Relaxed structures: Al3Sc(111) on Al-ended Ti3AlC2(0001) (312 MAX structure)

The metal film is strained to fit the substrate, and the learned potential PET-MAD placed it. DFT then relaxed the substrate's upper half and the film's two nearest planes, with the rest of the film rigid.

The substrate's slab alone (26 Al, 52 C and 78 Ti atoms), relaxed in r2SCAN+rVV10:
156
Lattice="3.0639 -10.6137 0 10.7237 -2.6534 0 0 0 36.9132" pbc="T T F"
Ti 7.66 -11.498 5.5
Ti 10.724 -11.498 5.5
Ti 3.064 -8.845 5.5
Ti 6.128 -8.845 5.5
Ti 9.192 -8.845 5.5
Ti 12.256 -8.845 5.5
Ti 4.596 -6.191 5.5
Ti 7.66 -6.191 5.5
Ti 10.724 -6.191 5.5
Ti 3.064 -3.538 5.5
Ti 6.128 -3.538 5.5
Ti 9.192 -3.538 5.5
Ti 1.532 -0.884 5.5
C 12.256 -12.383 6.523
C 4.596 -9.729 6.523
C 7.66 -9.729 6.523
C 10.724 -9.729 6.523
C 3.064 -7.076 6.523
C 6.128 -7.076 6.523
C 9.192 -7.076 6.523
C 1.532 -4.423 6.523
C 4.596 -4.422 6.523
C 7.66 -4.423 6.523
C 10.724 -4.423 6.523
C 3.064 -1.769 6.523
C 6.128 -1.769 6.523
Ti 6.128 -10.614 7.852
Ti 9.192 -10.614 7.852
Ti 12.256 -10.614 7.852
Ti 4.596 -7.961 7.852
Ti 7.66 -7.961 7.852
Ti 10.724 -7.961 7.852
Ti 3.064 -5.307 7.852
Ti 6.128 -5.307 7.852
Ti 9.192 -5.307 7.852
Ti 1.532 -2.654 7.852
Ti 4.596 -2.654 7.852
Ti 7.66 -2.654 7.852
Ti 0 0 7.852
C 7.66 -11.499 9.13
C 10.723 -11.499 9.13
C 3.064 -8.845 9.13
C 6.128 -8.845 9.13
C 9.192 -8.845 9.13
C 12.255 -8.845 9.13
C 4.596 -6.192 9.13
C 7.66 -6.192 9.13
C 10.723 -6.192 9.13
C 3.064 -3.538 9.13
C 6.128 -3.538 9.13
C 9.192 -3.538 9.13
C 1.532 -0.885 9.13
Ti 12.255 -12.383 10.205
Ti 4.596 -9.73 10.205
Ti 7.66 -9.73 10.205
Ti 10.723 -9.73 10.205
Ti 3.064 -7.076 10.205
Ti 6.128 -7.076 10.205
Ti 9.191 -7.076 10.205
Ti 1.532 -4.423 10.205
Ti 4.596 -4.423 10.205
Ti 7.66 -4.423 10.205
Ti 10.723 -4.423 10.205
Ti 3.064 -1.769 10.205
Ti 6.128 -1.769 10.205
Al 6.128 -10.614 12.492
Al 9.192 -10.614 12.492
Al 12.256 -10.614 12.492
Al 4.596 -7.96 12.492
Al 7.66 -7.96 12.492
Al 10.724 -7.96 12.492
Al 3.064 -5.307 12.492
Al 6.128 -5.307 12.492
Al 9.192 -5.307 12.492
Al 1.532 -2.653 12.492
Al 4.596 -2.653 12.492
Al 7.66 -2.653 12.492
Al 0 0 12.492
Ti 12.256 -12.383 14.775
Ti 4.596 -9.729 14.775
Ti 7.66 -9.729 14.775
Ti 10.724 -9.729 14.775
Ti 3.064 -7.076 14.775
Ti 6.128 -7.076 14.775
Ti 9.192 -7.076 14.775
Ti 1.532 -4.423 14.775
Ti 4.596 -4.423 14.775
Ti 7.66 -4.423 14.775
Ti 10.724 -4.423 14.775
Ti 3.064 -1.769 14.775
Ti 6.128 -1.769 14.775
C 7.66 -11.498 15.848
C 10.723 -11.498 15.848
C 3.064 -8.845 15.848
C 6.128 -8.845 15.848
C 9.192 -8.845 15.848
C 12.255 -8.845 15.848
C 4.596 -6.191 15.848
C 7.66 -6.191 15.848
C 10.723 -6.191 15.848
C 3.064 -3.538 15.848
C 6.128 -3.538 15.848
C 9.192 -3.538 15.848
C 1.532 -0.884 15.848
Ti 6.128 -10.614 17.145
Ti 9.192 -10.614 17.145
Ti 12.256 -10.614 17.145
Ti 4.596 -7.96 17.145
Ti 7.66 -7.96 17.145
Ti 10.724 -7.96 17.145
Ti 3.064 -5.307 17.145
Ti 6.128 -5.307 17.145
Ti 9.192 -5.307 17.145
Ti 1.532 -2.653 17.145
Ti 4.596 -2.653 17.145
Ti 7.66 -2.653 17.145
Ti 0 0 17.145
C 12.256 -12.383 18.424
C 4.596 -9.729 18.424
C 7.66 -9.729 18.424
C 10.724 -9.729 18.424
C 3.064 -7.076 18.424
C 6.128 -7.076 18.424
C 9.192 -7.076 18.424
C 1.532 -4.422 18.424
C 4.596 -4.422 18.424
C 7.66 -4.423 18.424
C 10.724 -4.423 18.424
C 3.064 -1.769 18.424
C 6.128 -1.769 18.424
Ti 7.66 -11.498 19.513
Ti 10.723 -11.498 19.513
Ti 3.064 -8.845 19.513
Ti 6.128 -8.845 19.513
Ti 9.192 -8.845 19.513
Ti 12.255 -8.845 19.513
Ti 4.596 -6.191 19.513
Ti 7.66 -6.191 19.513
Ti 10.723 -6.191 19.513
Ti 3.064 -3.538 19.513
Ti 6.128 -3.538 19.513
Ti 9.192 -3.538 19.513
Ti 1.532 -0.884 19.513
Al 6.128 -10.614 21.748
Al 9.192 -10.614 21.748
Al 12.255 -10.614 21.748
Al 4.596 -7.96 21.748
Al 7.659 -7.96 21.748
Al 10.723 -7.96 21.748
Al 3.064 -5.307 21.748
Al 6.128 -5.307 21.748
Al 9.191 -5.307 21.748
Al 1.532 -2.653 21.748
Al 4.596 -2.653 21.748
Al 7.659 -2.653 21.748
Al 0 0 21.748

The strained film alone (48 Al and 16 Sc atoms), relaxed in r2SCAN+rVV10:
64
Lattice="3.0639 -10.6137 0 10.7237 -2.6534 0 0 0 36.9132" pbc="T T F"
Al 12.897 -10.774 23.802
Al 10.232 -10.114 23.801
Al 7.535 -9.447 23.802
Al 4.87 -8.787 23.801
Al 9.462 -7.445 23.802
Al 4.1 -6.119 23.802
Al 11.365 -5.467 23.802
Al 8.7 -4.807 23.801
Al 6.003 -4.14 23.802
Al 3.338 -3.481 23.801
Al 7.93 -2.139 23.802
Al 2.568 -0.812 23.802
Sc 12.141 -8.118 24.029
Sc 6.779 -6.791 24.029
Sc 10.609 -2.811 24.029
Sc 5.247 -1.484 24.029
Al 12.506 -12.303 26.322
Al 9.866 -11.649 26.322
Al 7.144 -10.976 26.322
Al 4.504 -10.323 26.322
Al 11.752 -9.69 26.322
Al 6.39 -8.364 26.322
Al 10.974 -6.996 26.322
Al 8.334 -6.343 26.322
Al 5.612 -5.669 26.322
Al 2.972 -5.016 26.322
Al 10.22 -4.383 26.322
Al 4.858 -3.057 26.322
Sc 9.077 -9.003 26.377
Sc 3.715 -7.676 26.377
Sc 7.545 -3.696 26.377
Sc 2.183 -2.369 26.377
Sc 11.374 -11.213 28.75
Al 8.693 -10.55 28.75
Sc 6.012 -9.887 28.75
Al 3.331 -9.223 28.75
Al 10.608 -8.56 28.75
Al 7.927 -7.896 28.75
Al 5.246 -7.233 28.75
Al 2.565 -6.57 28.75
Sc 9.842 -5.906 28.75
Al 7.161 -5.243 28.75
Sc 4.48 -4.58 28.75
Al 1.799 -3.916 28.75
Al 9.076 -3.253 28.75
Al 6.395 -2.59 28.75
Al 3.714 -1.926 28.75
Al 1.033 -1.263 28.75
Al 12.906 -10.771 31.106
Al 10.225 -10.108 31.106
Al 7.544 -9.444 31.106
Al 4.863 -8.781 31.106
Sc 12.14 -8.118 31.106
Al 9.459 -7.454 31.106
Sc 6.778 -6.791 31.106
Al 4.097 -6.128 31.106
Al 11.374 -5.464 31.106
Al 8.693 -4.801 31.106
Al 6.012 -4.137 31.106
Al 3.331 -3.474 31.106
Sc 10.608 -2.811 31.106
Al 7.927 -2.147 31.106
Sc 5.246 -1.484 31.106
Al 2.565 -0.821 31.106
